Relaxed surfaces of ZrSe (P-6m2)

Miller indices refer to the conventional cell with roughly a = 3.6 Å, c = 3.6 Å. A slab's termination, or an adsorbate's site, needn't be the most stable one. Unless it was free, the lattice is the bulk crystal's, which may come from another functional.

A (10-10) slab (3 Se and 3 Zr atoms), relaxed in r2SCAN with the first 3 atoms held:
6
Lattice="3.5789 0 0 0 3.6274 0 0 0 22.2319" pbc="T T F"
Zr 0 0 6.331
Se 1.789 1.814 7.272
Zr 1.789 0 9.349
Se 0 1.814 10.397
Zr 0 0 12.447
Se 1.789 1.814 13.536

A (10-10) slab with O added as an adsorbate (1 O, 12 Se and 12 Zr atoms), relaxed in r2SCAN with the first 12 atoms held:
25
Lattice="0 7.2549 0 -7.1577 -3.6274 0 0 0 22.2319" pbc="T T F"
Se -5.368 -1.814 6.208
Se -5.368 1.814 6.208
Se -1.789 1.814 6.208
Se -1.789 5.441 6.208
Zr -3.579 0 7.296
Zr 0 0 7.296
Zr -3.579 3.627 7.296
Zr 0 3.627 7.296
Se -3.579 -1.814 9.349
Se -3.579 1.814 9.349
Se 0 1.814 9.349
Se 0 5.441 9.349
Zr -5.363 0.011 10.38
Zr -1.795 0.01 10.382
Zr -5.363 3.617 10.38
Zr -1.795 3.617 10.382
Se -5.344 -1.814 12.376
Se -1.814 5.441 12.379
Se -5.257 1.813 12.612
Se -1.901 1.813 12.618
Zr -7.156 -0.001 13.133
Zr -7.156 3.627 13.132
Zr -3.581 -0.244 13.695
Zr -3.581 3.871 13.695
O -3.58 -1.814 14.919

A (10-10) slab (12 Se and 12 Zr atoms), relaxed in r2SCAN with the first 12 atoms held:
24
Lattice="0 7.2549 0 -7.1577 -3.6274 0 0 0 22.2319" pbc="T T F"
Se -5.368 -1.814 6.208
Se -5.368 1.814 6.208
Se -1.789 1.814 6.208
Se -1.789 5.441 6.208
Zr -3.579 0 7.296
Zr 0 0 7.296
Zr -3.579 3.627 7.296
Zr 0 3.627 7.296
Se -3.579 -1.814 9.349
Se -3.579 1.814 9.349
Se 0 1.814 9.349
Se 0 5.441 9.349
Zr -5.366 0.002 10.392
Zr -1.792 0.002 10.396
Zr -5.366 3.626 10.392
Zr -1.792 3.626 10.396
Se -5.386 -1.814 12.397
Se -1.777 5.441 12.399
Se -5.299 1.813 12.564
Se -1.857 1.813 12.572
Zr -7.157 3.624 13.315
Zr 0.001 3.63 13.316
Zr -3.583 -0.168 13.488
Zr -3.583 3.796 13.488

A (10-10) slab with H added as an adsorbate (1 H, 12 Se and 12 Zr atoms), relaxed in r2SCAN with the first 12 atoms held:
25
Lattice="0 7.2549 0 -7.1577 -3.6274 0 0 0 22.2319" pbc="T T F"
Se -5.368 -1.814 6.208
Se -5.368 1.814 6.208
Se -1.789 1.814 6.208
Se -1.789 5.441 6.208
Zr -3.579 0 7.296
Zr 0 0 7.296
Zr -3.579 3.627 7.296
Zr 0 3.627 7.296
Se -3.579 -1.814 9.349
Se -3.579 1.814 9.349
Se 0 1.814 9.349
Se 0 5.441 9.349
Zr -5.371 0.007 10.393
Zr -1.786 -0.007 10.393
Zr -5.371 3.62 10.393
Zr -1.786 3.634 10.393
Se -5.345 -1.814 12.382
Se -1.813 1.814 12.382
Se -5.448 1.814 12.597
Se -1.71 5.441 12.597
Zr -3.579 0 13.271
Zr -3.579 3.627 13.271
Zr 0 0.203 13.504
Zr 0 3.425 13.504
H 0 1.814 14.728

A (10-10) slab with OH added as an adsorbate (1 H, 1 O, 12 Se and 12 Zr atoms), relaxed in r2SCAN with the first 12 atoms held:
26
Lattice="0 7.2549 0 -7.1577 -3.6274 0 0 0 22.2319" pbc="T T F"
Se -5.368 -1.814 6.208
Se -5.368 1.814 6.208
Se -1.789 1.814 6.208
Se -1.789 5.441 6.208
Zr -3.579 0 7.296
Zr 0 0 7.296
Zr -3.579 3.627 7.296
Zr 0 3.627 7.296
Se -3.579 -1.814 9.349
Se -3.579 1.814 9.349
Se 0 1.814 9.349
Se 0 5.441 9.349
Zr -5.36 0.013 10.349
Zr -5.36 3.614 10.349
Zr -1.795 0.005 10.437
Zr -1.795 3.622 10.436
Se -5.375 -1.814 12.332
Se -5.306 1.813 12.428
Se -1.825 5.441 12.502
Se -1.894 1.813 12.673
Zr -7.089 -0.004 13.23
Zr -7.089 3.63 13.23
Zr -3.733 -0.12 13.596
Zr -3.733 3.746 13.596
O -3.641 -1.814 14.998
H -4.156 -1.815 15.809

A (10-10) slab with H added as an adsorbate (1 H, 6 Se and 6 Zr atoms), relaxed in RPBE with the first 6 atoms held:
13
Lattice="3.6024 3.662 0 -3.6024 3.662 0 0 0 22.2794" pbc="T T F"
Se -1.801 1.831 6.191
Se 1.801 1.831 6.191
Zr 0 0 7.304
Zr 0 3.662 7.304
Se 0 1.831 9.37
Se 0 5.493 9.37
Zr -1.801 3.662 10.426
Zr 1.801 3.662 10.426
Se -1.701 5.493 12.504
Se 1.704 5.493 12.505
Zr 0.001 0.171 13.469
Zr 0.001 3.491 13.469
H 0.001 1.831 14.717

A (10-10) slab with OH added as an adsorbate (1 H, 1 O, 6 Se and 6 Zr atoms), relaxed in RPBE with the first 6 atoms held:
14
Lattice="3.6024 3.662 0 -3.6024 3.662 0 0 0 22.2794" pbc="T T F"
Se -1.801 1.831 6.191
Se 1.801 1.831 6.191
Zr 0 0 7.304
Zr 0 3.662 7.304
Se 0 1.831 9.37
Se 0 5.493 9.37
Zr -1.801 3.663 10.419
Zr 1.801 3.661 10.419
Se -1.711 1.83 12.501
Se 1.731 1.831 12.489
Zr 0.007 3.78 13.519
Zr 0.01 7.204 13.518
O 0.063 5.492 14.983
H -0.55 5.493 15.734

A (10-10) slab with OH added as an adsorbate (1 H, 1 O, 6 Se and 6 Zr atoms), relaxed in RPBE with the first 6 atoms held:
14
Lattice="3.6024 3.662 0 -3.6024 3.662 0 0 0 22.2794" pbc="T T F"
Se -1.801 1.831 6.191
Se 1.801 1.831 6.191
Zr 0 0 7.304
Zr 0 3.662 7.304
Se 0 1.831 9.37
Se 0 5.493 9.37
Zr -1.792 3.663 10.416
Zr 1.793 3.663 10.414
Se -1.753 1.827 12.525
Se 1.768 1.833 12.527
Zr 0.005 3.721 13.313
Zr 0.011 7.271 13.656
O 0 0.323 15.577
H -0.032 0.759 16.436
